Relaxed structures: amorphous Ge2Nb2O9 on 4H-SiC

The learned potential PET-MAD made the insulator by melting and quenching. DFT then relaxed each cell, the stacks only partly.

A periodic stack with two interfaces, and hydrogen caps where the channel is cut (C120Ge16H24Nb16O84Si120), relaxed in r2SCAN:
380
Lattice="9.2284 5.328 0 -9.2284 5.328 0 0 0 49.8673" pbc="T T T"
Si 4.573 2.65 0.048
Si -3.081 5.327 0.029
Si 0.02 5.322 -0.004
Si 3.07 5.326 0.038
Si -1.583 7.974 0.03
Si 4.612 7.991 0.001
Si 1.548 2.663 0.125
Si 1.544 7.953 0.079
C 0.01 1.703 0.576
C -3.043 1.797 0.573
C -4.642 4.446 0.58
C -1.53 4.437 0.6
C 4.592 4.426 0.639
C 7.628 4.428 0.595
C -0.029 7.096 0.632
C 1.517 9.742 0.6
C 1.533 4.447 0.671
C -6.162 7.092 0.693
C -3.104 7.097 0.65
C 3.09 7.093 0.677
Si -3.063 1.781 2.484
Si -0.003 1.752 2.491
Si -4.622 4.439 2.498
Si -1.535 4.437 2.501
Si 1.539 4.446 2.538
Si 4.611 4.437 2.52
Si 7.677 4.442 2.497
Si -6.152 7.1 2.546
Si -3.081 7.105 2.528
Si -0.009 7.099 2.519
Si 3.082 7.101 2.534
Si 1.533 9.767 2.502
C -1.538 0.888 3.142
C 1.538 0.888 3.142
C -6.152 3.552 3.142
C -3.076 3.552 3.142
C 0 3.552 3.142
C 3.076 3.552 3.142
C 6.152 3.552 3.142
C -4.614 6.216 3.142
C -1.538 6.216 3.142
C 1.538 6.216 3.142
C 4.614 6.216 3.142
C 0 8.88 3.142
Si -1.538 0.888 5.036
Si 1.538 0.888 5.036
Si -6.152 3.552 5.036
Si -3.076 3.552 5.036
Si 0 3.552 5.036
Si 3.076 3.552 5.036
Si 6.152 3.552 5.036
Si -4.614 6.216 5.036
Si -1.538 6.216 5.036
Si 1.538 6.216 5.036
Si 4.614 6.216 5.036
Si 0 8.88 5.036
C -3.076 1.776 5.666
C 0 1.776 5.666
C 3.076 1.776 5.666
C -7.69 4.44 5.666
C -4.614 4.44 5.666
C -1.538 4.44 5.666
C 1.538 4.44 5.666
C 4.614 4.44 5.666
C 7.69 4.44 5.666
C -3.076 7.104 5.666
C 0 7.104 5.666
C 3.076 7.104 5.666
Si -3.076 1.776 7.554
Si 0 1.776 7.554
Si 3.076 1.776 7.554
Si -7.69 4.44 7.554
Si -4.614 4.44 7.554
Si -1.538 4.44 7.554
Si 1.538 4.44 7.554
Si 4.614 4.44 7.554
Si 7.69 4.44 7.554
Si -3.076 7.104 7.554
Si 0 7.104 7.554
Si 3.076 7.104 7.554
C 0 0 8.178
C -4.614 2.664 8.178
C -1.538 2.664 8.178
C 1.538 2.664 8.178
C 4.614 2.664 8.178
C -6.152 5.328 8.178
C -3.076 5.328 8.178
C 0 5.328 8.178
C 3.076 5.328 8.178
C 6.152 5.328 8.178
C -1.538 7.992 8.178
C 1.538 7.992 8.178
Si 0 0 10.071
Si -4.614 2.664 10.071
Si -1.538 2.664 10.071
Si 1.538 2.664 10.071
Si 4.614 2.664 10.071
Si -6.152 5.328 10.071
Si -3.076 5.328 10.071
Si 0 5.328 10.071
Si 3.076 5.328 10.071
Si 6.152 5.328 10.071
Si -1.538 7.992 10.071
Si 1.538 7.992 10.071
C -3.076 1.776 10.702
C 0 1.776 10.702
C 3.076 1.776 10.702
C -7.69 4.44 10.702
C -4.614 4.44 10.702
C -1.538 4.44 10.702
C 1.538 4.44 10.702
C 4.614 4.44 10.702
C 7.69 4.44 10.702
C -3.076 7.104 10.702
C 0 7.104 10.702
C 3.076 7.104 10.702
H -3.076 1.776 11.772
H 0 1.776 11.772
H 3.076 1.776 11.772
H -7.69 4.44 11.772
H -4.614 4.44 11.772
H -1.538 4.44 11.772
H 1.538 4.44 11.772
H 4.614 4.44 11.772
H 7.69 4.44 11.772
H -3.076 7.104 11.772
H 0 7.104 11.772
H 3.076 7.104 11.772
H -3.076 1.776 15.632
H 0 1.776 15.632
H 3.076 1.776 15.632
H -7.69 4.44 15.632
H -4.614 4.44 15.632
H -1.538 4.44 15.632
H 1.538 4.44 15.632
H 4.614 4.44 15.632
H 7.69 4.44 15.632
H -3.076 7.104 15.632
H 0 7.104 15.632
H 3.076 7.104 15.632
C -3.076 1.776 16.702
C 0 1.776 16.702
C 3.076 1.776 16.702
C -7.69 4.44 16.702
C -4.614 4.44 16.702
C -1.538 4.44 16.702
C 1.538 4.44 16.702
C 4.614 4.44 16.702
C 7.69 4.44 16.702
C -3.076 7.104 16.702
C 0 7.104 16.702
C 3.076 7.104 16.702
Si 0 0 17.333
Si -4.614 2.664 17.333
Si -1.538 2.664 17.333
Si 1.538 2.664 17.333
Si 4.614 2.664 17.333
Si -6.152 5.328 17.333
Si -3.076 5.328 17.333
Si 0 5.328 17.333
Si 3.076 5.328 17.333
Si 6.152 5.328 17.333
Si -1.538 7.992 17.333
Si 1.538 7.992 17.333
C 0 0 19.227
C -4.614 2.664 19.227
C -1.538 2.664 19.227
C 1.538 2.664 19.227
C 4.614 2.664 19.227
C -6.152 5.328 19.227
C -3.076 5.328 19.227
C 0 5.328 19.227
C 3.076 5.328 19.227
C 6.152 5.328 19.227
C -1.538 7.992 19.227
C 1.538 7.992 19.227
Si -3.076 1.776 19.85
Si 0 1.776 19.85
Si 3.076 1.776 19.85
Si -7.69 4.44 19.85
Si -4.614 4.44 19.85
Si -1.538 4.44 19.85
Si 1.538 4.44 19.85
Si 4.614 4.44 19.85
Si 7.69 4.44 19.85
Si -3.076 7.104 19.85
Si 0 7.104 19.85
Si 3.076 7.104 19.85
C -3.076 1.776 21.738
C 0 1.776 21.738
C 3.076 1.776 21.738
C -7.69 4.44 21.738
C -4.614 4.44 21.738
C -1.538 4.44 21.738
C 1.538 4.44 21.738
C 4.614 4.44 21.738
C 7.69 4.44 21.738
C -3.076 7.104 21.738
C 0 7.104 21.738
C 3.076 7.104 21.738
Si -1.538 0.888 22.368
Si 1.538 0.888 22.368
Si -6.152 3.552 22.368
Si -3.076 3.552 22.368
Si 0 3.552 22.368
Si 3.076 3.552 22.368
Si 6.152 3.552 22.368
Si -4.614 6.216 22.368
Si -1.538 6.216 22.368
Si 1.538 6.216 22.368
Si 4.614 6.216 22.368
Si 0 8.88 22.368
C -1.538 0.888 24.262
C 1.538 0.888 24.262
C -6.152 3.552 24.262
C -3.076 3.552 24.262
C 0 3.552 24.262
C 3.076 3.552 24.262
C 6.152 3.552 24.262
C -4.614 6.216 24.262
C -1.538 6.216 24.262
C 1.538 6.216 24.262
C 4.614 6.216 24.262
C 0 8.88 24.262
Si -3.075 1.777 24.886
Si 0.004 1.774 24.872
Si 3.079 1.777 24.891
Si -7.684 4.438 24.877
Si -4.606 4.444 24.877
Si -1.544 4.443 24.914
Si 1.541 4.446 24.898
Si 4.617 4.44 24.873
Si -3.078 7.1 24.872
Si 0.002 7.105 24.899
Si 3.074 7.105 24.918
Si -1.538 9.764 24.9
C 0.019 1.772 26.745
C -7.666 4.446 26.746
C 4.63 4.446 26.736
C -4.589 4.456 26.735
C -3.082 7.103 26.733
C -3.067 1.784 26.774
C 3.089 1.788 26.804
C -1.545 4.448 26.841
C 1.55 4.461 26.797
C 0.004 7.112 26.794
C -1.53 9.765 26.81
C 3.079 7.115 26.85
Si -9.195 5.32 27.349
Si -4.585 8.007 27.338
Si -1.521 2.64 27.374
Si -4.585 2.704 27.392
Si 1.544 2.678 27.368
Si -6.115 5.319 27.374
Si 0.006 5.344 27.423
Si 3.116 5.318 27.43
Si 6.153 5.345 27.389
Si -3.103 5.365 27.447
Si -1.563 7.962 27.404
Si 1.523 8.024 27.424
O -1.421 2.465 29.01
O 1.489 2.693 29.019
O -4.467 2.911 29.003
O -6.007 5.233 28.989
O -9.089 5.34 29
O 6.028 5.365 29.028
O -1.666 7.784 29.013
O -4.425 8.1 29.024
O 3.321 5.169 29.056
O 0.059 5.314 29.055
O -3.25 5.549 29.098
O 1.439 8.17 29.075
Ge 4.809 4.391 29.847
Ge 0.044 2.492 29.946
Ge -2.922 7.061 30.137
Ge 0.866 9.508 30.114
Nb -5.258 4.023 30.369
Ge -0.347 5.405 30.745
O -2.967 8.905 30.923
O -6.97 4.412 31.143
O 0.456 1.285 31.165
O -0.42 3.687 31.173
O 3.651 7.507 31.154
O -1.7 6.321 31.265
O -0.261 9.047 31.328
O 3.982 4.549 31.397
O -4.266 6.917 31.39
O 1.104 5.94 31.581
O -4.294 4.516 31.815
Nb 2.946 6.03 31.845
Ge -1.771 9.47 32.056
O 7.198 5.862 32.454
Nb -0.413 1.534 32.814
Nb -4.677 6.183 33.065
O -6.311 6.933 33.419
O 3.393 6.085 33.64
O -1.49 8.746 33.611
O 0.143 3.026 33.792
O 0.511 0.53 33.941
O -3.602 7.175 34.26
O -4.678 4.672 34.365
Nb 1.593 2.186 34.897
O 1.198 6.524 35.001
Ge -2.389 8.201 34.987
O 2.502 3.828 35.071
Ge 2.651 5.567 35.154
O 6.085 4.229 35.819
O -3.432 2.278 35.948
O -6.866 6.083 35.923
Nb -4.262 4.034 36.071
O -1.345 7.306 36.062
O 0.455 2.519 36.404
O 3.82 5.876 36.372
Ge 0.375 7.286 36.355
O 0.759 8.983 36.508
O -3.076 5.072 36.717
Nb 5.74 5.882 36.719
Ge -7.303 4.822 37.064
O 7.699 6.127 37.1
O -5.78 4.018 37.304
O 1.015 6.227 37.591
Nb -0.226 1.753 37.991
O -8.137 5.756 38.326
O 5.399 5.908 38.531
O 0.417 3.663 38.843
O 3.075 4.664 39.117
Nb 1.452 5.542 39.331
O -1.416 2.167 39.452
O 0.149 7.164 39.823
Nb 4.339 5.884 40.168
Ge -0.688 3.67 40.292
O -1.916 4.976 40.27
O 2.713 6.75 40.34
O -2.415 7.895 40.778
O 0.526 4.948 40.947
Nb -1.101 6.547 40.964
O 5.51 7.159 40.99
O 7.553 5.227 41.114
O 4.807 4.497 41.361
Ge -2.083 1.544 41.586
Ge 6.462 3.989 41.728
O -0.876 2.783 41.816
O -0.695 6.79 42.827
O -3.399 6.479 43.236
O 6.853 6.602 43.348
O -2.466 9.035 43.41
Nb -2.107 7.212 44.065
Nb -1.983 1.215 45.135
O -0.939 2.718 45.558
O -2.209 5.909 45.628
O 8.257 5.115 45.707
O 0.911 4.869 45.945
O 5.618 6.573 45.953
O -2.48 8.394 45.986
O 1.676 2.145 46.145
O -4.909 6.645 46.145
O 0.156 7.845 46.137
O 3.062 6.75 46.209
Nb 0.33 3.343 46.859
Nb 1.36 6.55 46.889
Nb -3.194 6.787 46.907
Ge -0.954 9.069 46.897
Ge -6.239 7.042 47.298
Ge 4.495 6.388 47.359
O -0.188 10.172 48.147
O -1.069 2.809 48.193
O 0.222 5.274 48.216
O 3.108 5.436 48.242
O 5.838 5.405 48.2
O -6.376 5.542 48.228
O -1.73 7.925 48.226
O 4.584 7.92 48.235
O -3.07 5.465 48.268
O -4.768 7.849 48.257
O 1.534 7.763 48.338
O 1.726 2.782 48.357
Si -1.461 2.674 49.789
Si 6.085 5.342 49.824
Si -0.05 10.533 49.761
Si -6.205 5.348 49.852

A periodic stack with two interfaces, and hydrogen caps where the channel is cut (C120Ge16H24Nb16O84Si120), relaxed in r2SCAN:
380
Lattice="9.2284 5.328 0 -9.2284 5.328 0 0 0 47.3567" pbc="T T T"
Si -1.568 2.67 0.019
Si 0.028 5.309 0.033
Si 3.062 5.322 0.009
Si -3.095 5.375 -0.001
Si -1.48 7.963 -0.003
Si 6.16 5.335 0.083
Si 9.18 5.301 0.064
C -0.011 1.783 0.603
C 3.093 1.803 0.563
C -4.644 4.471 0.572
C -1.555 4.454 0.596
C 4.61 4.463 0.637
C -3.069 7.135 0.6
C 3.081 7.122 0.57
C 1.511 9.76 0.634
C -3.09 1.795 0.656
C 1.542 4.42 0.664
C 0.017 7.074 0.674
C -1.552 9.739 0.672
Si -3.081 1.781 2.526
Si -0.001 1.78 2.508
Si 3.082 1.783 2.484
Si -4.624 4.446 2.489
Si -1.541 4.443 2.505
Si 1.54 4.433 2.526
Si 4.612 4.441 2.517
Si -3.075 7.112 2.5
Si 0.004 7.098 2.527
Si 3.079 7.108 2.489
Si -1.539 9.757 2.533
Si 1.534 9.763 2.512
C -1.538 0.888 3.142
C 1.538 0.888 3.142
C -6.152 3.552 3.142
C -3.076 3.552 3.142
C 0 3.552 3.142
C 3.076 3.552 3.142
C 6.152 3.552 3.142
C -4.614 6.216 3.142
C -1.538 6.216 3.142
C 1.538 6.216 3.142
C 4.614 6.216 3.142
C 0 8.88 3.142
Si -1.538 0.888 5.036
Si 1.538 0.888 5.036
Si -6.152 3.552 5.036
Si -3.076 3.552 5.036
Si 0 3.552 5.036
Si 3.076 3.552 5.036
Si 6.152 3.552 5.036
Si -4.614 6.216 5.036
Si -1.538 6.216 5.036
Si 1.538 6.216 5.036
Si 4.614 6.216 5.036
Si 0 8.88 5.036
C -3.076 1.776 5.666
C 0 1.776 5.666
C 3.076 1.776 5.666
C -7.69 4.44 5.666
C -4.614 4.44 5.666
C -1.538 4.44 5.666
C 1.538 4.44 5.666
C 4.614 4.44 5.666
C 7.69 4.44 5.666
C -3.076 7.104 5.666
C 0 7.104 5.666
C 3.076 7.104 5.666
Si -3.076 1.776 7.554
Si 0 1.776 7.554
Si 3.076 1.776 7.554
Si -7.69 4.44 7.554
Si -4.614 4.44 7.554
Si -1.538 4.44 7.554
Si 1.538 4.44 7.554
Si 4.614 4.44 7.554
Si 7.69 4.44 7.554
Si -3.076 7.104 7.554
Si 0 7.104 7.554
Si 3.076 7.104 7.554
C 0 0 8.178
C -4.614 2.664 8.178
C -1.538 2.664 8.178
C 1.538 2.664 8.178
C 4.614 2.664 8.178
C -6.152 5.328 8.178
C -3.076 5.328 8.178
C 0 5.328 8.178
C 3.076 5.328 8.178
C 6.152 5.328 8.178
C -1.538 7.992 8.178
C 1.538 7.992 8.178
Si 0 0 10.071
Si -4.614 2.664 10.071
Si -1.538 2.664 10.071
Si 1.538 2.664 10.071
Si 4.614 2.664 10.071
Si -6.152 5.328 10.071
Si -3.076 5.328 10.071
Si 0 5.328 10.071
Si 3.076 5.328 10.071
Si 6.152 5.328 10.071
Si -1.538 7.992 10.071
Si 1.538 7.992 10.071
C -3.076 1.776 10.702
C 0 1.776 10.702
C 3.076 1.776 10.702
C -7.69 4.44 10.702
C -4.614 4.44 10.702
C -1.538 4.44 10.702
C 1.538 4.44 10.702
C 4.614 4.44 10.702
C 7.69 4.44 10.702
C -3.076 7.104 10.702
C 0 7.104 10.702
C 3.076 7.104 10.702
H -3.076 1.776 11.772
H 0 1.776 11.772
H 3.076 1.776 11.772
H -7.69 4.44 11.772
H -4.614 4.44 11.772
H -1.538 4.44 11.772
H 1.538 4.44 11.772
H 4.614 4.44 11.772
H 7.69 4.44 11.772
H -3.076 7.104 11.772
H 0 7.104 11.772
H 3.076 7.104 11.772
H -3.076 1.776 15.632
H 0 1.776 15.632
H 3.076 1.776 15.632
H -7.69 4.44 15.632
H -4.614 4.44 15.632
H -1.538 4.44 15.632
H 1.538 4.44 15.632
H 4.614 4.44 15.632
H 7.69 4.44 15.632
H -3.076 7.104 15.632
H 0 7.104 15.632
H 3.076 7.104 15.632
C -3.076 1.776 16.702
C 0 1.776 16.702
C 3.076 1.776 16.702
C -7.69 4.44 16.702
C -4.614 4.44 16.702
C -1.538 4.44 16.702
C 1.538 4.44 16.702
C 4.614 4.44 16.702
C 7.69 4.44 16.702
C -3.076 7.104 16.702
C 0 7.104 16.702
C 3.076 7.104 16.702
Si 0 0 17.333
Si -4.614 2.664 17.333
Si -1.538 2.664 17.333
Si 1.538 2.664 17.333
Si 4.614 2.664 17.333
Si -6.152 5.328 17.333
Si -3.076 5.328 17.333
Si 0 5.328 17.333
Si 3.076 5.328 17.333
Si 6.152 5.328 17.333
Si -1.538 7.992 17.333
Si 1.538 7.992 17.333
C 0 0 19.227
C -4.614 2.664 19.227
C -1.538 2.664 19.227
C 1.538 2.664 19.227
C 4.614 2.664 19.227
C -6.152 5.328 19.227
C -3.076 5.328 19.227
C 0 5.328 19.227
C 3.076 5.328 19.227
C 6.152 5.328 19.227
C -1.538 7.992 19.227
C 1.538 7.992 19.227
Si -3.076 1.776 19.85
Si 0 1.776 19.85
Si 3.076 1.776 19.85
Si -7.69 4.44 19.85
Si -4.614 4.44 19.85
Si -1.538 4.44 19.85
Si 1.538 4.44 19.85
Si 4.614 4.44 19.85
Si 7.69 4.44 19.85
Si -3.076 7.104 19.85
Si 0 7.104 19.85
Si 3.076 7.104 19.85
C -3.076 1.776 21.738
C 0 1.776 21.738
C 3.076 1.776 21.738
C -7.69 4.44 21.738
C -4.614 4.44 21.738
C -1.538 4.44 21.738
C 1.538 4.44 21.738
C 4.614 4.44 21.738
C 7.69 4.44 21.738
C -3.076 7.104 21.738
C 0 7.104 21.738
C 3.076 7.104 21.738
Si -1.538 0.888 22.369
Si 1.538 0.888 22.369
Si -6.152 3.552 22.369
Si -3.076 3.552 22.369
Si 0 3.552 22.369
Si 3.076 3.552 22.369
Si 6.152 3.552 22.369
Si -4.614 6.216 22.369
Si -1.538 6.216 22.369
Si 1.538 6.216 22.369
Si 4.614 6.216 22.369
Si 0 8.88 22.369
C -1.538 0.888 24.262
C 1.538 0.888 24.262
C -6.152 3.552 24.262
C -3.076 3.552 24.262
C 0 3.552 24.262
C 3.076 3.552 24.262
C 6.152 3.552 24.262
C -4.614 6.216 24.262
C -1.538 6.216 24.262
C 1.538 6.216 24.262
C 4.614 6.216 24.262
C 0 8.88 24.262
Si 0.005 1.774 24.896
Si -7.69 4.445 24.893
Si -4.616 4.433 24.879
Si -1.542 4.437 24.869
Si 1.534 4.429 24.92
Si 4.612 4.439 24.9
Si 7.692 4.446 24.882
Si -6.151 7.104 24.94
Si -3.074 7.098 24.889
Si 0.001 7.101 24.868
Si 3.075 7.112 24.885
Si 6.155 7.094 24.866
C -1.555 4.42 26.736
C 0.007 7.094 26.733
C 6.162 7.066 26.741
C 0.005 1.773 26.788
C -4.612 4.408 26.751
C 4.599 4.442 26.812
C 7.691 4.448 26.764
C -7.691 4.456 26.781
C -3.063 7.087 26.78
C 3.073 7.125 26.779
C 1.524 4.416 26.861
C -6.136 7.097 26.905
Si -1.548 2.646 27.329
Si -1.517 7.993 27.339
Si -0.001 0.013 27.43
Si -6.126 5.279 27.437
Si -3.093 5.296 27.369
Si -0.045 5.33 27.371
Si 6.156 5.309 27.386
Si 3.05 5.359 27.397
Si 1.516 8.008 27.359
Si 4.653 7.958 27.37
Si 1.512 2.622 27.544
Si -4.56 7.996 27.46
O -1.626 2.629 28.982
O -3.162 5.155 29.009
O -0.317 5.395 28.979
O 2.987 5.596 29.017
O 4.852 7.849 29.013
O -1.406 8.145 28.956
O 1.345 8.102 29.003
O 0.003 0.007 29.082
O -5.999 5.069 29.061
O 6.131 5.344 29.098
O -4.286 8.067 29.077
O 1.359 2.457 29.186
Nb 0.003 8.821 30.129
Ge -2.856 1.853 30.174
Ge 5.613 3.887 30.232
Nb -1.596 4.796 30.285
Nb -4.919 4.244 30.437
Nb 0.3 1.875 30.768
Nb 3.443 6.092 30.771
O -3.047 3.533 30.947
O -0.291 3.661 31.049
O -1.403 1.232 31.071
O 4.13 4.292 31.053
O 3.276 8.184 31.059
O 5.222 6.475 31.307
O -2.242 8.907 31.258
O -1.975 6.146 31.368
O 0.063 7.608 31.448
O 0.868 10.075 31.465
O -4.897 5.445 31.774
O 1.942 5.766 31.786
O 1.013 2.074 32.481
Nb -1.639 7.58 32.808
Ge 1.157 9.325 33.106
O 3.452 2.417 33.356
Ge 1.173 6.116 33.352
O -3.236 7.076 33.541
O -0.548 6.199 33.594
O -0.572 9.029 33.564
O -6.798 5.057 33.745
O 1.814 7.733 33.682
Ge 1.862 2.912 33.819
Nb -5.039 6.017 33.809
O 1.649 4.618 34.158
O -4.003 4.362 34.343
O 1.499 2.145 35.358
O -5.096 6.472 35.63
O 3.37 8.084 35.816
Nb -4.072 3.431 35.953
O -2.774 2.164 36.068
O 0.014 8.695 36.409
O -2.753 7.709 36.58
O -6.973 4.896 36.763
O 1.438 6.346 36.75
Nb 2.251 1.353 36.93
O 7.135 5.135 36.92
Nb 1.81 8.234 36.862
O -3.713 4.838 37.138
Ge -1.552 8.843 37.232
Ge -3.893 6.602 37.356
O 1.036 3.645 37.767
Ge 6.528 6.548 37.789
O -5.464 7.211 37.943
O 4.872 7.294 37.912
Ge 1.334 5.323 38.162
O 0.919 1.139 38.302
O -1.6 2.451 38.436
O 2.399 8.101 38.639
Ge 0.071 2.565 38.819
O -1.131 8.384 38.855
O 2.858 5.417 39.008
O -3.11 6.51 39.019
O -0.032 5.875 39.087
Ge 3.693 6.959 39.2
O 6.17 5.622 39.372
Nb -1.521 6.783 39.874
O 0.279 3.105 40.46
O 4.359 7.035 40.775
O -1.547 5.166 41.113
Nb 6.051 5.989 41.193
O -2.255 2.381 41.383
O 7.846 5.191 41.416
O -1.66 7.816 41.424
Nb -0.954 3.606 41.825
O 5.22 4.582 42.161
Ge -1.107 9.143 42.408
O -6.901 6.374 43.079
O 0.279 3.742 43.268
O -3.808 6.995 43.345
O 0.313 8.789 43.349
O -2.722 4.17 43.495
O -0.362 0.983 43.641
O 3.16 3.763 43.583
O 1.412 6.328 43.702
O -1.091 6.42 43.656
O 6.269 6.717 43.679
Nb 4.955 3.426 43.806
O 7.02 4.086 43.826
Ge -2.645 5.875 44.118
Nb 1.586 4.69 44.418
Nb 1.399 0.987 44.499
Ge -3.099 2.844 44.639
Ge 7.522 5.672 44.634
Ge 0.12 7.456 44.568
O 1.487 2.675 45.648
O -1.678 2.602 45.71
O -4.508 2.788 45.664
O 4.796 2.922 45.66
O -6.532 5.448 45.703
O -3.162 5.405 45.715
O -1.293 7.829 45.742
O 1.393 7.958 45.722
O 0.19 5.221 45.762
O 2.936 5.184 45.759
O 9.029 5.282 45.779
O 6.216 5.364 45.818
Si -4.606 2.691 47.322
Si 1.535 2.675 47.335
Si 4.647 2.724 47.304
Si -6.224 5.346 47.306
Si 1.506 7.981 47.341
